Relaxed structures from a DFT study of the aqueous equilibrium [VO(OH)2(H2O)2] ⇌ [VO(OH)3(H2O)]⁻ + H⁺

They can include metastable forms and fragments. Learned potentials proposed many of the starting structures.

A dissolved species (6 H, 5 O and 1 V atoms, doublet), relaxed in B3LYP-D4 in a continuum of water:
12
pbc="F F F"
V 0.048 -0.285 0.205
O -1.252 0.854 1.388
O 1.349 1.043 0.48
O -1.353 -0.2 -1.043
O 0.139 -1.615 1.114
O 1.374 -0.912 -1.304
H 1.915 -0.201 -1.689
H 1.126 1.752 1.102
H -2.176 0.554 1.407
H -1.189 -0.578 -1.92
H -0.993 1.001 2.313
H 1.012 -1.414 -2.053

A dissolved species (4 H, 4 O and 1 V atoms, doublet), relaxed in B3LYP-D4 in a continuum of water:
9
pbc="F F F"
V 0.271 0.1 -0.196
O -0.536 1.034 1.114
O 1.969 -0.193 0.257
O 0.106 0.978 -1.738
O -0.602 -1.47 -0.305
H -1.261 0.593 1.592
H 2.189 -0.665 1.08
H -0.771 1.215 -2.09
H -1.366 -1.592 0.287

A dissolved species (6 H, 5 O and 1 V atoms, doublet), relaxed in B3LYP-D4 in a continuum of water:
12
pbc="F F F"
V -0.033 0.441 0.122
O 0.6 -0.298 1.986
O -1.592 -0.603 0.22
O 1.648 -0.187 -0.435
O -0.146 1.994 0.548
O -0.629 0.675 -1.881
H -0.075 -0.588 2.621
H 1.252 -1.017 1.932
H -1.756 -1.077 1.049
H 1.845 -0.144 -1.382
H -1.167 -0.055 -2.232
H 0.054 0.857 -2.548

A dissolved species (6 H, 5 O and 1 V atoms, doublet), relaxed in B3LYP-D4 in a continuum of water:
12
pbc="F F F"
V 0.286 0.099 -0.34
O -1.492 0.686 -0.484
O 0.965 -0.87 1.118
O -0.273 -1.81 -1.027
O 1.297 0.453 -1.546
O 0.524 1.898 0.726
H -2.128 0.072 -0.883
H 1.323 -0.355 1.858
H -0.463 -2.459 -0.329
H -1.011 -1.864 -1.656
H -0.275 2.202 1.19
H 1.248 1.948 1.373

A dissolved species (6 H, 5 O and 1 V atoms, doublet), relaxed in B3LYP-D4 in a continuum of water:
12
pbc="F F F"
V -0.115 -0.052 0.445
O -0.54 -0.256 1.988
O -0.949 1.855 0.178
O -1.376 -0.523 -0.867
O 1.602 0.63 0.102
O 0.857 -1.897 0.192
H -0.385 2.64 0.275
H -1.437 1.966 -0.656
H -1.352 -1.433 -1.199
H 1.698 1.591 0.024
H 1.656 -1.862 -0.361
H 0.34 -2.658 -0.122

A dissolved species (6 H, 5 O and 1 V atoms, doublet), relaxed in B3LYP-D4 in a continuum of water:
12
pbc="F F F"
V 0.24 -0.255 -0.016
O 1.249 -1.512 -0.092
O 0.703 0.557 -1.902
O -1.532 -0.552 -0.564
O 0.931 1.378 0.608
O -0.549 -0.556 1.9
H 0.662 1.527 -1.95
H 0.214 0.226 -2.673
H -1.724 -0.446 -1.508
H 0.846 1.553 1.558
H -1.124 -1.333 2.002
H 0.084 -0.588 2.636

A dissolved species (6 H, 5 O and 1 V atoms, doublet), relaxed in B3LYP-D4 in a continuum of water:
12
pbc="F F F"
V -0.173 -0.361 0.237
O -1.044 -1.655 0.649
O -1.383 0.227 -1.381
O 1.293 -0.476 1.733
O -0.604 1.284 1.038
O 1.264 -0.632 -0.944
H -1.366 1.763 0.679
H 1.048 -0.634 -1.889
H 1.337 0.296 2.322
H 2.199 -0.632 1.417
H -1.254 1.143 -1.682
H -1.317 -0.324 -2.179

A dissolved species with 12 outer waters (30 H, 17 O and 1 V atoms, doublet), relaxed in B3LYP-D4 in a continuum of water:
48
pbc="F F F"
V 1.332 0.466 -1.472
O -0.495 0.897 -1.864
O 1.996 -0.717 -0.123
O 1.036 -1.263 -2.556
O 2.442 1.163 -2.402
O 1.159 1.953 -0.08
H -0.902 0.358 -2.569
H 2.471 -0.368 0.658
H 1.365 -2.11 -2.165
H 0.144 -1.401 -2.977
H 0.289 2.123 0.362
H 1.86 2.126 0.617
O 2.802 2.519 1.909
H 2.047 2.785 2.486
H 3.044 1.608 2.199
O -1.724 3.258 -1.494
H -1.24 2.412 -1.706
H -1.155 3.966 -1.832
O -4.274 -1.097 -0.588
H -4.697 -1.543 0.161
H -3.443 -0.696 -0.219
O -1.243 2.528 1.128
H -1.6 1.614 1.024
H -1.513 2.981 0.294
O 2.307 -3.167 -1.1
H 1.758 -3.783 -0.592
H 2.313 -2.323 -0.571
O 3.238 -0.127 2.383
H 2.526 -0.526 2.947
H 4.064 -0.562 2.642
O 1.069 -1.121 3.697
H 1.217 -1.915 4.231
H 0.594 -1.435 2.889
O 0.453 3.149 3.241
H 0.324 4.072 3.506
H -0.19 2.998 2.511
O -0.074 -1.748 1.276
H -0.18 -2.685 1.052
H 0.681 -1.42 0.712
O -1.957 0.007 0.283
H -1.364 -0.672 0.685
H -1.463 0.3 -0.526
O -3.356 -2.704 -2.576
H -3.001 -3.512 -2.175
H -3.718 -2.175 -1.818
O -1.382 -1.196 -3.629
H -1.45 -1.245 -4.594
H -2.108 -1.774 -3.268

A dissolved species with 12 outer waters (30 H, 17 O and 1 V atoms, doublet), relaxed in B3LYP-D4 in a continuum of water:
48
pbc="F F F"
V -0.208 1.053 -1.024
O -1.878 1.969 -0.913
O 0.547 -0.141 0.25
O -1.246 -0.598 -1.705
O 0.672 1.326 -2.351
O 0.501 2.589 0.15
H -2.632 1.567 -1.379
H 0.947 0.275 1.04
H -1.128 -1.41 -1.147
H -2.229 -0.467 -1.824
H -0.111 3.358 0.28
H 0.912 2.338 1.02
O -0.702 -2.49 0.142
H -0.184 -1.685 0.407
H -0.023 -3.146 -0.148
O -3.114 -2.963 1.295
H -2.2 -2.836 0.935
H -2.994 -3.109 2.245
O 4.846 -0.875 0.568
H 4.038 -1.149 0.06
H 5.105 -1.659 1.075
O 1.409 -4.009 -0.79
H 1.943 -3.174 -0.83
H 1.856 -4.565 -0.134
O -1.48 4.428 0.033
H -1.996 4.574 0.839
H -1.855 3.604 -0.374
O 2.615 -1.555 -0.836
H 1.868 -1.034 -0.439
H 2.692 -1.204 -1.755
O -3.826 -0.004 -1.812
H -4.433 -0.402 -2.453
H -4.146 -0.275 -0.906
O 1.651 1.485 2.271
H 1.365 1.583 3.191
H 2.646 1.438 2.278
O -2.774 1.431 1.649
H -2.436 1.692 0.757
H -3.231 2.217 1.985
O 4.326 1.266 2.172
H 4.744 2.028 1.744
H 4.531 0.493 1.583
O -4.436 -0.597 0.734
H -3.888 0.114 1.143
H -3.974 -1.439 0.965
O 2.588 -0.407 -3.351
H 1.931 0.27 -3.066
H 3.387 0.095 -3.572

A dissolved species with 12 outer waters (30 H, 17 O and 1 V atoms, doublet), relaxed in B3LYP-D4 in a continuum of water:
48
pbc="F F F"
V 1.005 1.191 -0.419
O -0.843 1.595 -0.786
O 1.849 0.116 0.94
O 0.601 -0.593 -1.289
O 2.027 1.89 -1.437
O 0.926 2.629 1.049
H -1.173 1.14 -1.585
H 2.293 0.643 1.621
H 1.314 -1.254 -1.521
H -0.124 -0.613 -1.975
H 0.548 3.527 0.826
H 0.535 2.35 1.924
O -1.519 -0.336 -2.822
H -2.239 -0.834 -2.366
H -1.578 -0.538 -3.784
O 0.472 -3.478 2.159
H -0.113 -3.913 1.52
H 0.091 -2.573 2.281
O -2.249 3.846 -0.658
H -2.975 3.699 -0.034
H -1.75 2.978 -0.693
O -0.072 1.777 3.395
H -0.208 0.82 3.199
H -0.959 2.126 3.574
O 2.747 -2.408 0.953
H 1.986 -2.888 1.357
H 2.455 -1.453 0.959
O 5.025 -2.7 2.462
H 4.188 -2.591 1.948
H 4.765 -2.571 3.385
O -2.355 0.043 0.832
H -1.821 0.687 0.289
H -2.996 0.58 1.322
O 2.526 -2.374 -1.744
H 2.67 -2.544 -0.775
H 2.191 -3.208 -2.106
O -0.071 5.023 0.423
H -0.947 4.726 0.062
H -0.279 5.551 1.209
O -0.259 -0.834 2.421
H 0.51 -0.545 1.865
H -1.049 -0.61 1.875
O -1.581 -0.815 -5.541
H -1.491 -1.752 -5.776
H -2.414 -0.54 -5.956
O -3.392 -1.517 -1.189
H -3.073 -1.01 -0.403
H -3.194 -2.444 -0.989

A dissolved species (5 H, 5 O and 1 V atoms, charge -1, doublet), relaxed in B3LYP-D4 in a continuum of water:
11
pbc="F F F"
V -0.331 -0.142 -0.324
O 0.612 -1.573 -1.181
O -1.845 -0.212 -0.934
O -0.129 -0.936 1.397
O 0.84 1.08 -1.203
O -0.668 1.626 0.92
H 0.443 -2.443 -0.79
H 0.234 -1.833 1.401
H 1.423 0.648 -1.845
H -0.055 2.346 0.697
H -0.525 1.44 1.863

A dissolved species (3 H, 4 O and 1 V atoms, charge -1, doublet), relaxed in B3LYP-D4 in a continuum of water:
8
pbc="F F F"
V -0.603 0.182 0.022
O 0.517 0.446 -1.453
O -2.163 0.025 -0.457
O 0.056 -1.471 0.6
O -0.246 1.453 1.314
H 1.108 -0.288 -1.683
H 0.676 -1.916 0.001
H 0.654 1.568 1.658

A dissolved species (3 H, 4 O and 1 V atoms, charge -1, doublet), relaxed in B3LYP-D4 in a continuum of water:
8
pbc="F F F"
V 0.448 -0.152 -0.278
O -0.807 -1.511 -0.569
O 1.981 -0.721 -0.413
O 0.033 1.352 -1.259
O 0.019 0.139 1.524
H -1.346 -1.762 0.198
H -0.827 1.787 -1.149
H 0.5 0.868 1.947

A dissolved species (3 H, 4 O and 1 V atoms, charge -1, doublet), relaxed in B3LYP-D4 in a continuum of water:
8
pbc="F F F"
V -0.306 -0.202 0.009
O 1.018 -1.49 0.1
O -0.405 0.425 -1.755
O -1.809 -0.495 0.59
O 0.37 1.389 0.743
H 0.8 -2.352 0.489
H -0.178 1.36 -1.879
H 0.509 1.365 1.703

A dissolved species (5 H, 5 O and 1 V atoms, charge -1, doublet), relaxed in B3LYP-D4 in a continuum of water:
11
pbc="F F F"
V -0.09 0.004 -0.036
O -0.698 0.912 -1.485
O -1.776 -0.75 0.441
O 0.512 -1.739 -0.318
O 1.736 0.538 -0.163
O -0.144 0.902 1.599
H -0.981 0.724 2.056
H -1.927 -1.626 0.056
H 1.469 -1.745 -0.483
H -0.028 1.418 -1.972
H 1.928 1.364 0.306

A dissolved species (3 H, 4 O and 1 V atoms, charge -1, doublet), relaxed in B3LYP-D4 in a continuum of water:
8
pbc="F F F"
V 0.01 -0.19 0.156
O -0.081 -1.432 1.22
O 1.542 0.85 0.471
O 0.616 -0.801 -1.514
O -1.431 0.936 -0.105
H -2.243 0.771 0.399
H 1.561 1.294 1.333
H 0.025 -1.428 -1.959

A dissolved species (5 H, 5 O and 1 V atoms, charge -1, doublet), relaxed in B3LYP-D4 in a continuum of water:
11
pbc="F F F"
V -0.154 -0.221 -0.017
O -1.025 0.736 -1.317
O -1.707 -1.264 0.346
O 0.689 -1.811 -0.476
O 1.525 0.639 -0.345
O -0.176 0.392 1.729
H 0.57 0.978 1.934
H -2.435 -0.771 0.755
H 1.613 -1.655 -0.731
H -0.465 1.394 -1.758
H 1.565 1.582 -0.12

A dissolved species with 12 outer waters (29 H, 17 O and 1 V atoms, charge -1, doublet), relaxed in B3LYP-D4 in a continuum of water:
47
pbc="F F F"
V -0.229 0.53 -0.19
O 0.346 -1.298 -0.477
O -1.556 0.7 -1.124
O -0.693 0.036 1.614
O 1.372 1.075 -1.109
O -0.119 2.451 0.615
H -0.16 -1.923 0.081
H -0.917 -0.911 1.694
H 1.764 0.436 -1.736
H 0.457 3.072 0.108
H 0.05 2.616 1.585
O 1.572 3.689 -1.158
H 2.422 3.961 -0.782
H 1.642 2.699 -1.282
O 0.182 -2.134 -2.973
H 0.327 -3.092 -2.981
H 0.245 -1.863 -2.005
O 1.65 0.426 3.027
H 0.814 0.191 2.552
H 2.303 0.534 2.296
O -3.145 2.97 -1.157
H -2.585 2.161 -1.151
H -3.826 2.787 -1.821
O -2.508 -1.393 -2.647
H -2.261 -0.593 -2.128
H -1.632 -1.748 -2.919
O 3.338 0.67 0.809
H 2.66 0.965 0.152
H 3.423 -0.28 0.582
O -2.117 1.493 3.331
H -2.303 0.932 4.098
H -1.639 0.9 2.681
O 0.306 2.846 3.238
H -0.576 2.476 3.473
H 0.908 2.067 3.31
O 2.943 -1.877 -0.281
H 1.954 -1.716 -0.291
H 3.063 -2.798 -0.006
O -1.369 -2.745 1.261
H -2.098 -2.912 0.61
H -1.113 -3.613 1.606
O -3.282 -3.085 -0.647
H -4.17 -2.812 -0.371
H -3.04 -2.469 -1.388
O 2.719 -0.84 -2.902
H 2.996 -1.284 -2.073
H 1.881 -1.299 -3.127

A dissolved species with 12 outer waters (29 H, 17 O and 1 V atoms, charge -1, doublet), relaxed in B3LYP-D4 in a continuum of water:
47
pbc="F F F"
V 0.673 0.2 0.668
O 1.05 -1.566 -0.01
O -0.874 0.472 0.132
O 0.792 -0.471 2.441
O 2.044 0.906 -0.396
O 0.856 2.061 1.711
H 0.653 -2.241 0.578
H 0.641 -1.431 2.508
H 2.465 0.357 -1.092
H 0.555 2.864 1.211
H 0.313 2.028 2.532
O -0.12 -2.187 -2.346
H -1.045 -1.932 -2.144
H 0.358 -1.957 -1.501
O -2.84 -2.285 1.471
H -2.889 -1.392 1.877
H -2.82 -2.081 0.51
O -1.913 2.709 -0.994
H -2.818 2.797 -0.658
H -1.574 1.864 -0.604
O 3.335 -2.64 -0.864
H 3.089 -3.476 -1.287
H 2.477 -2.265 -0.509
O 3.406 -0.416 -2.524
H 2.656 -0.516 -3.155
H 3.457 -1.278 -2.05
O 1.154 -0.638 -4.15
H 0.628 -1.218 -3.535
H 1.276 -1.165 -4.954
O -0.636 1.239 3.927
H -1.501 1.121 3.482
H -0.105 0.488 3.548
O 2.378 3.503 -1.088
H 2.284 2.546 -0.837
H 1.595 3.915 -0.673
O -0.276 -3.13 1.953
H -0.259 -4.087 2.096
H -1.227 -2.89 1.806
O -2.501 -1.287 -1.144
H -3.242 -0.821 -1.561
H -1.946 -0.581 -0.726
O -2.734 0.465 2.178
H -2.107 0.544 1.418
H -3.516 0.976 1.922
O -0.023 4.184 0.27
H -0.371 4.945 0.757
H -0.795 3.771 -0.197

A dissolved species with 12 outer waters (29 H, 17 O and 1 V atoms, charge -1, doublet), relaxed in B3LYP-D4 in a continuum of water:
47
pbc="F F F"
V 0.002 0.103 0.216
O 0.729 -1.416 -0.733
O -1.599 0.09 -0.131
O 0.385 -0.789 1.859
O 1.01 1.214 -0.998
O 0.096 1.809 1.414
H 0.91 -2.179 -0.151
H 0.615 -1.731 1.753
H 1.441 0.698 -1.701
H 0.088 2.707 0.987
H -0.575 1.849 2.148
O -1.074 -2.873 -2.152
H -1.949 -2.522 -1.873
H -0.422 -2.273 -1.702
O 3.217 2.312 0.044
H 2.352 1.97 -0.32
H 3.363 3.159 -0.402
O -0.435 3.19 -2.121
H -1.358 2.863 -2.02
H 0.116 2.435 -1.776
O -2.926 2.004 -1.598
H -3.468 2.517 -0.98
H -2.491 1.314 -1.041
O -1.578 -0.799 3.639
H -1.202 -1.085 4.485
H -0.814 -0.827 2.986
O 0.066 4.28 0.31
H -0.173 4.023 -0.62
H -0.691 4.789 0.637
O -0.691 -4.965 -0.438
H -1.544 -5.161 -0.022
H -0.884 -4.244 -1.095
O -1.741 1.886 3.383
H -1.782 0.909 3.562
H -2.608 2.113 3.014
O 0.977 -3.549 1.202
H 1.844 -3.981 1.202
H 0.386 -4.134 0.662
O 2.625 -0.853 -2.548
H 3.381 -0.517 -2.019
H 1.967 -1.168 -1.873
O 4.703 0.224 -0.952
H 5.441 0.562 -1.481
H 4.249 1.03 -0.598
O -3.408 -1.698 -1.104
H -3.74 -2.241 -0.374
H -2.81 -1.037 -0.678

A dissolved species with 12 outer waters (29 H, 17 O and 1 V atoms, charge -1, doublet), relaxed in B3LYP-D4 in a continuum of water:
47
pbc="F F F"
V 1.278 1.131 -0.154
O 2.321 0.172 -1.435
O -0.268 0.94 -0.713
O 1.791 -0.132 1.19
O 2.151 2.714 -0.671
O 0.74 2.356 1.505
H 2.402 -0.78 -1.244
H 2.162 -0.951 0.803
H 2.759 2.606 -1.423
H 1.274 3.16 1.59
H 0.624 1.98 2.424
O 3.098 0.57 3.428
H 2.684 0.276 2.568
H 3.452 -0.237 3.829
O -0.823 -1.003 -2.634
H -1.25 -1.687 -2.072
H -0.54 -0.32 -1.985
O -4.202 1.478 0.231
H -3.646 1.824 -0.516
H -4.997 1.118 -0.19
O -2.467 2.29 -1.723
H -1.643 1.898 -1.351
H -2.667 1.709 -2.494
O 3.939 1.63 -2.919
H 3.356 0.981 -2.43
H 3.507 1.757 -3.776
O -0.284 -1.108 2.604
H 0.478 -0.742 2.075
H -1.074 -0.839 2.087
O 0.466 1.275 3.953
H 0.045 0.435 3.666
H 1.422 1.037 4.002
O 0.076 -3.439 0.978
H -0.67 -3.289 0.353
H -0.046 -2.735 1.652
O -2.003 -2.668 -0.71
H -2.236 -1.864 -0.173
H -2.829 -3.159 -0.833
O -2.206 -0.38 0.711
H -1.507 0.105 0.209
H -2.999 0.202 0.64
O 2.339 -2.525 -0.261
H 1.536 -2.929 0.159
H 3.076 -3.111 -0.033
O -2.83 0.448 -3.796
H -2.132 -0.15 -3.418
H -3.659 -0.044 -3.701

A dissolved species with 12 outer waters (29 H, 17 O and 1 V atoms, charge -1, doublet), relaxed in B3LYP-D4 in a continuum of water:
47
pbc="F F F"
V -1.464 0.498 -1.071
O -0.596 -0.754 -2.297
O -2.9 0.746 -1.771
O -1.46 -0.869 0.289
O -0.099 1.78 -1.575
O -1.702 1.777 0.576
H -1.038 -1.619 -2.29
H -1.503 -1.777 -0.075
H 0.299 1.608 -2.448
H -1.253 2.653 0.577
H -1.757 1.397 1.486
O 0.612 0.255 3.715
H 0.779 1.185 3.436
H 0.906 -0.264 2.932
O -0.465 4.068 -0.246
H -0.232 3.34 -0.883
H 0.375 4.319 0.166
O 1.172 -0.87 1.199
H 1.487 0.015 0.897
H 0.221 -0.887 0.921
O 0.898 0.591 -4.101
H 0.322 -0.014 -3.57
H 1.797 0.44 -3.737
O -1.97 0.122 2.705
H -1.096 0.137 3.165
H -1.822 -0.433 1.889
O 0.964 -4.336 -1.341
H 1.341 -3.422 -1.415
H 1.142 -4.753 -2.198
O 1.748 -1.721 -1.41
H 0.891 -1.333 -1.753
H 1.704 -1.526 -0.447
O 1.085 2.788 2.609
H 1.373 2.443 1.729
H 0.239 3.226 2.432
O 3.355 0.027 -2.77
H 2.856 -0.61 -2.199
H 3.558 0.775 -2.188
O 1.86 1.622 0.243
H 2.721 1.786 -0.168
H 1.179 1.695 -0.487
O -1.591 -3.339 -1.112
H -0.724 -3.807 -1.186
H -2.245 -4.026 -0.919
O -4 -0.792 4.305
H -3.251 -0.493 3.733
H -3.715 -1.651 4.651

A dissolved species with 12 outer waters (29 H, 17 O and 1 V atoms, charge -1, doublet), relaxed in B3LYP-D4 in a continuum of water:
47
pbc="F F F"
V 1.142 0.255 0.452
O 1.856 -0.799 -0.971
O -0.485 -0.066 0.409
O 2.103 -0.809 1.702
O 1.608 1.81 -0.523
O 1.093 1.613 2.096
H 2.127 -1.694 -0.692
H 2.432 -1.663 1.359
H 1.761 1.724 -1.485
H 1.218 2.566 1.852
H 1.701 1.399 2.843
O -1.894 -0.372 -1.962
H -1.378 -0.231 -1.132
H -2.308 -1.259 -1.831
O -1.529 -2.465 1.045
H -1.132 -1.569 0.874
H -2.006 -2.389 1.885
O 0.577 -0.683 -3.286
H -0.352 -0.583 -2.986
H 1.077 -0.8 -2.425
O 0.259 -4.533 0.832
H -0.392 -3.794 0.924
H -0.057 -5.051 0.076
O -2.908 -2.87 -1.304
H -3.866 -2.86 -1.156
H -2.508 -2.796 -0.404
O 2.611 -3.253 0.334
H 1.798 -3.793 0.501
H 3.352 -3.876 0.315
O -1.425 4.473 0.84
H -1.733 4.89 1.658
H -1.776 3.543 0.878
O 2.846 0.459 3.869
H 2.648 -0.181 3.123
H 2.411 0.088 4.651
O 1.318 4.028 0.9
H 0.359 4.253 0.861
H 1.444 3.331 0.2
O 1.738 1.79 -3.41
H 2.615 1.656 -3.798
H 1.295 0.905 -3.475
O -3.809 1.513 -1.483
H -3.7 2.243 -2.111
H -3.146 0.83 -1.763
O -2.378 1.927 0.883
H -1.671 1.252 0.76
H -2.935 1.839 0.075
